Relaxed structures: Sr3Au on amorphous Al2O3

The learned potential PET-MAD made the oxide and the electrode by melting and quenching. DFT then relaxed the atoms toward forces of 0.1 eV/Å.

A periodic stack of oxide and electrode (Al58Au7O87Sr19), relaxed in r2SCAN:
171
Lattice="10.5 0 0 0 10.5 0 0 0 26.4656" pbc="T T T"
Al 2.79 6.175 0.044
O 6.21 3.602 0.232
O 8.967 4.468 0.263
Al 0.347 0.738 0.355
Al 5.761 1.922 0.421
O 3.476 4.414 0.407
O 3.996 1.555 0.468
O 6.216 6.067 0.465
Al 3.506 10.307 0.648
O 1.675 10.061 0.708
Al 2.815 2.845 0.772
O 1.047 6.208 0.848
Al 1.04 8.136 0.913
Al 5.627 7.716 1.03
Al 7.345 4.828 1.125
O 9.684 8.341 1.153
Al 10.106 5.358 1.338
O 3.922 7.012 1.35
O 4.939 9.554 1.432
O 10.171 1.357 1.886
O 6.155 1.459 2.086
O 8.635 6.14 2.097
O 2.363 2.655 2.499
O 0.234 4.302 2.602
O 6.552 7.853 2.59
O 1.772 8.113 2.603
Al 8.422 8.112 2.561
O 8.029 9.933 2.577
Al 6.223 10.183 2.575
Al 0.578 2.583 2.803
O 7.255 4.181 2.816
Al 3.184 6.987 2.975
Al 9.2 0.657 3.346
Al 6.471 2.678 3.343
O 2.684 5.353 3.41
Al 3.183 3.681 3.779
Al 8.164 5.6 3.808
Al 0.858 8.515 4.049
O 7.807 1.707 4.084
Al 0.845 5.15 4.153
O 8.658 7.455 4.217
O 5.647 9.794 4.175
O 10.146 9.825 4.181
O 10.456 1.901 4.289
O 4.829 2.991 4.269
O 4.115 7.609 4.414
Al 5.968 7.797 4.358
O 6.57 6.011 4.701
O 9.589 4.974 4.767
O 0.908 6.844 4.759
O 1.762 3.716 4.98
O 1.741 9.144 5.426
Al 0.727 2.438 5.79
Al 7.844 1.876 5.857
Al 3.292 8.416 5.865
O 6.838 8.525 5.912
Al 5.816 10.045 5.911
Al 8.393 7.689 6.001
Al 10.391 10.168 5.996
Al 4.891 2.67 6.143
O 6.13 1.315 6.238
O 7.781 3.623 6.231
Al 6.686 5.064 6.251
O 8.931 0.657 6.466
Al 0.862 7.269 6.536
Al 9.427 4.772 6.57
O 9.939 8.464 6.586
O 1.052 0.902 6.673
O 5.182 4.323 6.725
O 4.399 9.438 6.727
O 8.092 6.095 6.825
O 3.366 2.261 6.857
O 10.303 3.283 6.979
O 2.577 7.31 7.075
O 0.224 5.851 7.336
Sr 2.814 4.749 7.659
Al 2.494 1.069 7.862
Sr 9.605 1.747 8.768
Sr 3.603 8.559 9.161
Sr 10.281 6.189 9.845
Au 2.968 5.722 10.666
Au 9.167 3.684 11.335
Sr 1.68 2.858 11.441
Sr 6.144 4.762 11.411
Sr 7.114 8.685 12.861
Sr 4.474 0.91 13.295
Sr 1.451 8.943 13.461
Sr 9.133 1.541 13.667
Sr 3.105 5.599 13.947
Sr 9.372 5.626 13.879
Au 6.158 6.23 14.377
Au 4.392 8.489 14.687
Au 1.588 1.422 14.788
Au 6.867 0.335 15.488
Sr 6.254 3.48 15.561
Au 0.587 6.83 16.669
Sr 3.725 0.201 16.864
Sr 0.529 3.686 17.023
Sr 7.6 7.206 17.082
Sr 10.428 9.883 17.051
Sr 3.628 6.755 17.758
Sr 7.361 1.397 18.733
O 3.642 9.198 18.85
O 1.272 0.151 19.111
O 7.168 6.103 19.164
O 0.013 2.746 19.308
Al 0.707 6.826 19.295
Al 5.385 9.256 19.259
O 9.246 10.353 19.495
O 4.448 5.381 19.638
O 1.583 5.269 19.787
Al 10.495 1.092 19.881
Al 2.297 9.511 19.93
O 6.287 3.199 19.972
Al 6.111 4.945 20.008
O 9.595 7.276 20.146
Al 0.723 3.847 20.502
O 1.819 7.851 20.483
Al 7.879 6.823 20.599
Al 9.353 9.005 20.639
Al 3.268 4.76 20.754
O 5.282 9.447 21.023
O 2.308 3.241 21.088
O 7.138 0.955 21.245
O 7.783 8.506 21.341
Al 5.893 2.424 21.545
O 2.47 10.336 21.517
O 6.963 5.639 21.591
O 10.158 1.355 21.67
O 10.201 4.518 21.693
O 4.599 3.84 21.958
O 10.368 9.338 22.031
Al 2.23 7.322 22.145
Al 6.82 9.855 22.085
O 4.525 1.333 22.223
O 3.133 5.835 22.214
Al 4.155 9.992 22.283
Al 8.468 1.637 22.376
Al 3.224 2.53 22.468
Al 0.994 0.259 22.556
O 7.295 3.008 22.585
Al 7.164 4.702 23.077
O 0.698 6.94 23.068
O 3.235 8.48 23.074
Al 10.35 5.356 23.155
O 1.771 1.677 23.318
O 8.108 0.181 23.394
O 5.648 9.679 23.436
Al 4.104 4.988 23.505
Al 10.391 8.475 23.594
O 8.682 5.153 23.887
O 3.146 3.551 24.014
O 1.115 9.7 24.118
O 5.797 4.811 24.191
O 0.471 4.292 24.507
O 9.007 2.365 24.553
Al 1.591 2.916 24.555
O 9.229 8.054 24.743
Al 2.616 8.899 24.678
Al 8.203 0.913 24.992
Al 9.291 3.977 25.076
O 3.87 5.997 25.069
Al 5.755 9.763 25.168
O 3.97 9.745 25.474
O 6.519 0.856 25.669
Al 5.167 4.961 25.928
O 2.072 7.802 25.916
O 9.319 0.048 26.071
O 1.376 2.231 26.237
O 6.807 8.685 26.218
Al 8.678 8.81 26.159

A periodic stack of oxide and electrode (Al58Au7O87Sr19), relaxed in r2SCAN:
171
Lattice="10.5 0 0 0 10.5 0 0 0 26.0276" pbc="T T T"
O 3.916 5.296 0.116
O 4.579 2.386 0.157
O 10.122 7.289 0.319
O 5.835 10.326 0.327
O 6.807 4.027 0.448
Al 5.749 8.624 0.448
Al 5.103 4.066 0.608
O 0.294 1.572 0.782
O 7.51 8.178 0.838
Al 0.508 3.348 1
Al 2.391 5.238 1.057
Al 5.663 1.276 1.17
O 0.53 9.414 1.358
O 4.373 8.286 1.459
Al 7.866 3.446 1.682
O 2.151 3.586 1.753
O 7.336 1.685 1.855
O 9.617 3.858 1.999
O 1.61 6.427 2.115
Al 0.285 7.727 2.053
Al 0.706 0.46 2.178
O 4.746 4.098 2.407
Al 7.664 7.685 2.523
O 4.648 1.425 2.648
Al 3.371 2.803 2.785
O 9.183 6.824 2.82
O 2.206 0.968 2.922
O 6.144 6.87 2.934
Al 7.995 0.492 3.019
O 7.52 4.489 3.091
Al 4.553 7.754 3.073
O 9.776 0.483 3.226
Al 5.892 5.125 3.344
O 7.485 9.253 3.413
Al 9.249 5.077 3.492
Al 3.699 0.26 3.585
Al 1.845 6.439 3.931
O 3.649 6.457 3.861
O 0.862 8.011 3.883
O 4.313 9.175 4.169
O 0.466 5.168 4.301
O 2.879 3.39 4.428
O 7.819 1.162 4.634
Al 9.708 0.788 5.025
O 10.271 2.472 5.085
O 5.694 5.318 5.069
O 3.739 0.982 5.188
Al 7.494 9.046 5.242
Al 1.287 3.361 5.336
Al 0.198 8.78 5.339
O 8.657 4.911 5.394
O 9.129 9.618 5.596
O 0.912 10.416 5.569
Al 4.029 5.961 5.699
O 2.166 6.144 5.792
Al 3.879 2.755 5.859
O 7.482 7.448 5.922
Al 7.139 5.729 6.034
Al 4.617 9.199 6.04
Al 6.906 1.382 6.143
Al 0.42 5.859 6.085
O 6.266 10.058 6.129
Al 2.377 0.551 6.29
Al 9.241 3.426 6.277
O 5.534 2.44 6.51
O 4.431 7.511 6.472
O 2.211 2.297 6.623
O 0.08 7.514 6.553
O 0.36 4.217 6.747
O 3.979 4.411 6.757
O 8.281 2.153 6.953
O 3.381 9.902 7.186
O 6.841 4.981 7.585
Al 5.424 3.894 7.83
Sr 2.444 7.724 8.156
Sr 8.713 7.996 8.162
Sr 1.966 3.712 8.681
Sr 4.456 0.607 9.367
Au 0.145 5.959 9.701
Sr 7.803 4.631 9.964
Au 4.644 3.644 10.263
Sr 9.105 0.466 10.998
Au 7.753 7.863 11.162
Au 5.893 9.788 11.709
Sr 4.798 6.565 11.769
Sr 1.974 3.821 12.386
Sr 10.46 7.259 12.416
Sr 5.619 2.19 12.928
Sr 2.997 9.792 13.235
Au 2.517 6.721 14.07
Sr 7.251 9.016 14.362
Au 3.075 2.034 14.729
Sr 10.417 1.582 15.008
Au 0.385 5.044 14.98
Sr 7.742 4.938 15.125
Sr 3.595 4.759 16.209
Sr 0.328 7.852 16.647
Sr 4.85 0.861 17.076
Sr 10.471 4.226 17.929
Al 7.265 3.136 18.177
Sr 6.481 7.375 18.521
O 8.84 2.822 18.962
O 2.163 5.052 19.01
O 1.296 7.934 18.986
O 4.039 7.577 19.141
O 5.55 9.955 19.159
O 5.915 2.318 19.307
Al 2.525 6.733 19.416
O 0.984 2.475 19.771
Al 9.118 6.641 19.818
O 8.523 8.349 19.825
O 2.759 10.228 19.834
O 10.415 0.053 19.965
Al 4.223 9.127 19.966
Al 1.195 9.332 19.99
Al 6.323 0.747 20.091
Al 9.698 1.827 20.121
O 3.437 2.689 20.249
O 7.559 5.89 20.182
Al 2.061 3.856 20.284
O 8.037 0.738 20.373
Al 2.283 1.339 20.422
Al 5.071 3.329 20.718
Al 8.922 9.766 20.672
O 4.952 5.131 20.858
O 2.53 6.587 21.228
O 6.779 3.361 21.488
Al 6.773 5.218 21.548
O 9.941 6.607 21.451
O 5.463 0.585 21.639
O 4.492 8.504 21.619
O 1.063 8.837 21.707
O 9.773 2.508 21.851
Al 4.316 6.574 21.857
O 1.637 0.965 22.028
Al 1.046 7.097 22.043
O 1.785 3.87 22.065
O 9.222 9.941 22.439
Al 8.21 3.018 22.492
O 6.078 6.562 22.546
O 4.6 3.138 22.605
Al 0.506 10.19 22.84
Al 0.94 2.388 22.925
O 8.249 4.783 22.854
Al 5.628 1.762 22.968
Al 9.271 6.172 23.046
Al 4.852 9.676 22.998
Al 3.19 4.012 23.203
O 7.4 1.645 23.441
O 3.674 5.741 23.444
O 6.615 9.328 23.518
O 0.467 6.383 23.623
Al 8.07 10.456 23.724
Al 6.678 7.561 23.815
O 4.533 0.738 23.921
O 0.129 1.197 23.996
O 3.817 8.62 24.118
O 2.415 2.772 24.241
O 8.396 7.31 24.166
O 0.857 9.286 24.362
Al 3.949 6.746 24.927
Al 3.413 1.513 25.062
Al 2.435 9.045 25.115
O 5.649 7.299 25.225
O 8.974 9.991 25.227
Al 0.758 6.439 25.334
Al 0.305 0.234 25.496
O 2.316 7.262 25.578
O 2.385 0.23 25.697
Al 8.839 8.272 25.674
O 0.976 4.818 26.004

A periodic stack of oxide and electrode (Al58Au7O87Sr19), relaxed in r2SCAN:
171
Lattice="10.5 0 0 0 10.5 0 0 0 26.4147" pbc="T T T"
Al 3.995 1.481 0.058
O 4.869 3.022 0.085
O 5.944 7.707 0.222
O 5.356 0.122 0.36
Al 2.308 5.822 0.4
Al 4.676 8.995 0.505
Al 10.146 9.975 0.547
Al 9.545 5.622 0.572
Al 6.448 3.406 0.698
O 1.502 9.971 0.675
Al 7.049 0.196 0.799
O 8.918 3.901 0.763
O 7.369 1.922 0.943
O 10.134 1.202 0.955
O 2.48 7.453 1.12
O 0.674 5.368 1.161
O 8.453 6.79 1.248
Al 1.54 1.172 1.385
Al 6.714 6.593 1.443
O 6.013 4.952 1.613
Al 9.011 2.323 1.713
O 2.943 4.81 1.838
O 3.425 1.387 1.85
O 9.863 8.898 1.908
O 4.331 9.06 2.265
O 7.156 9.708 2.312
O 1.009 2.704 2.55
Al 1.401 4.395 2.551
Al 4.489 4.964 2.596
Al 8.353 8.319 2.648
Al 3.16 7.787 2.736
O 0.983 0.245 3.131
O 6.928 7.251 3.077
O 8.452 2.21 3.326
O 4.364 6.58 3.311
Al 0.324 9.175 3.347
Al 5.641 9.749 3.316
Al 4.107 1.852 3.402
O 4.638 3.586 3.688
O 5.682 0.995 3.773
O 1.757 8.135 3.83
Al 1.177 1.699 4.052
O 9.287 8.633 4.23
O 1.366 4.768 4.302
Al 7.295 1.719 4.495
Al 5.91 7.118 4.539
O 2.862 1.649 4.58
O 5.462 8.832 4.773
O 8.793 4.636 5.257
Al 5.144 3.96 5.388
Al 10.413 5.026 5.382
O 0.329 1.731 5.524
O 5.574 5.645 5.503
O 6.601 2.993 5.587
O 10.47 6.777 5.607
Al 1.546 7.609 5.557
O 8.07 0.789 5.799
O 7.319 7.289 5.842
Al 9.006 7.761 5.785
Al 2.409 4.784 5.935
O 2.725 6.482 6.114
O 3.743 3.775 6.434
Al 7.911 3.861 6.505
Al 9.54 1.365 6.623
O 0.879 4.401 6.75
O 1.44 8.942 6.673
Sr 2.286 0.844 6.821
Sr 6.661 9.621 6.873
Al 6.327 6.303 7.14
O 9.093 8.578 7.335
O 9.105 2.915 7.457
O 7.075 4.797 7.714
O 10.402 0.459 7.873
Al 0.157 9.191 7.962
Al 0.171 3.79 8.304
Sr 3.309 7.565 8.267
Sr 3.977 3.535 9.019
Sr 8.378 7.806 9.932
Sr 7.792 3.818 10.026
Au 1.168 8.641 10.225
Sr 0.292 1.063 10.354
Sr 4.316 10.118 10.979
Sr 1.083 5.449 11.205
Au 5.305 2.563 11.666
Au 8.731 5.948 12.407
Sr 5.567 5.388 13.116
Sr 0.262 8.53 13.395
Sr 2.794 2.204 13.604
Sr 7.414 1.205 13.655
Au 2.342 5.711 14.146
Au 0.073 0.949 14.623
Sr 9.879 4.212 14.87
Sr 4.204 8.852 15.363
Au 5.029 1.397 15.684
Au 6.643 3.687 15.733
Sr 3.643 4.263 16.763
Sr 7.304 6.212 17.351
O 9.617 5.767 17.704
Sr 0.959 0.825 17.901
Al 0.395 4.396 18.097
Sr 6.7 1.67 18.441
Al 10.241 6.97 18.838
O 0.668 8.473 18.902
O 0.148 2.882 19.039
O 4.288 3.772 19.219
O 0.941 5.684 19.334
O 9.072 0.585 19.61
O 2.76 1.101 19.685
O 8.793 7.782 19.707
O 6.695 5.877 19.841
O 8.127 3.337 20.063
Al 9.486 2.25 20.165
Al 3.196 2.714 20.186
Al 5.116 4.993 20.189
Al 4.092 0.047 20.393
O 3.161 8.927 20.433
Al 9.148 9.499 20.384
Al 1.453 8.566 20.453
Al 2.105 5.585 20.629
O 3.832 6.13 20.592
Al 7.392 7.385 20.886
Al 7.56 4.689 20.959
O 2.164 3.9 21.112
O 0.223 9.534 21.312
O 5.988 4.114 21.525
O 1.552 7.061 21.467
Al 4 7.712 21.464
O 5.756 7.883 21.452
O 7.804 9.177 21.526
O 3.989 2.385 21.733
O 9.802 2.19 21.943
O 8.134 6.068 22.001
Al 6.173 9.503 22.24
O 4.532 10.223 22.187
Al 5.552 2.656 22.512
O 6.932 1.595 22.813
Al 3.043 3.645 22.781
O 10.491 5.123 23.01
Al 0.09 3.353 23.092
Al 0.273 9.476 23.085
Al 8.625 1.46 23.16
O 2.71 5.397 23.169
Al 1.226 6.476 23.227
O 3.513 7.93 23.171
O 10.353 7.705 23.308
Al 9.108 6.379 23.544
O 1.68 2.711 23.553
O 9.265 10.332 23.637
O 4.588 3.511 23.765
O 1.69 10.215 23.795
Al 3.989 9.653 23.904
O 5.842 9.123 24.013
O 9.27 2.773 24.266
Al 3.555 6.515 24.347
O 5.355 6.181 24.354
O 7.983 7.605 24.394
Al 2.165 1.273 24.532
O 3.872 0.82 24.697
Al 6.269 7.589 24.793
Al 8.871 9.05 24.874
O 1.801 6.896 25.065
Al 5.04 4.426 25.169
O 9.263 5.496 25.21
Al 8.552 3.892 25.384
O 6.836 4.13 25.509
O 3.563 8.808 25.57
O 10.465 8.815 25.612
O 3.613 5.331 25.768
Al 1.793 8.524 26.064
O 2.153 1.852 26.199
O 8.311 9.965 26.259
